Relaxed structures from a DFT study of gaseous GaMe2(NH2); name: amidodimethylgallium

They can include metastable forms and fragments. An ion may have rearranged or come apart. Learned potentials proposed many of the starting structures.

The neutral form of GaMe2(NH2) (2 C, 1 Ga, 8 H and 1 N atoms, singlet), relaxed in ωB97X-D3(BJ):
12
pbc="F F F"
Ga 0.127 0.058 -0.034
C 0.055 -1.896 0.176
H -0.237 -2.162 1.196
H -0.691 -2.33 -0.495
H 1.019 -2.363 -0.034
C -1.392 1.287 0.182
H -1.099 2.327 0.024
H -2.188 1.045 -0.527
H -1.819 1.2 1.185
N 1.741 0.793 -0.468
H 2.586 0.263 -0.605
H 1.897 1.778 -0.601

The cation of GaMe2(NH2) (2 C, 1 Ga, 8 H and 1 N atoms, charge +1, doublet), relaxed in ωB97X-D3(BJ):
12
pbc="F F F"
Ga -0.226 -0.108 0.057
C 0.153 -1.998 0.136
H 0.909 -2.199 0.898
H -0.752 -2.555 0.38
H 0.537 -2.346 -0.826
C -1.447 1.379 0.195
H -1.112 2.07 0.972
H -1.487 1.922 -0.751
H -2.448 1.025 0.443
N 1.609 0.77 -0.412
H 2.306 1.091 0.264
H 1.959 0.951 -1.357

The anion of GaMe2(NH2) (2 C, 1 Ga, 8 H and 1 N atoms, charge -1, doublet), relaxed in ωB97X-D3(BJ):
12
pbc="F F F"
Ga 0.35 0.163 0.474
C 0.064 -1.836 0.298
H -0.623 -2.213 1.062
H -0.367 -2.052 -0.69
H 1.004 -2.389 0.386
C -1.346 1.255 0.277
H -1.148 2.328 0.355
H -1.787 1.061 -0.711
H -2.084 0.99 1.04
N 1.61 0.73 -0.881
H 2.497 0.245 -0.8
H 1.828 1.718 -0.808
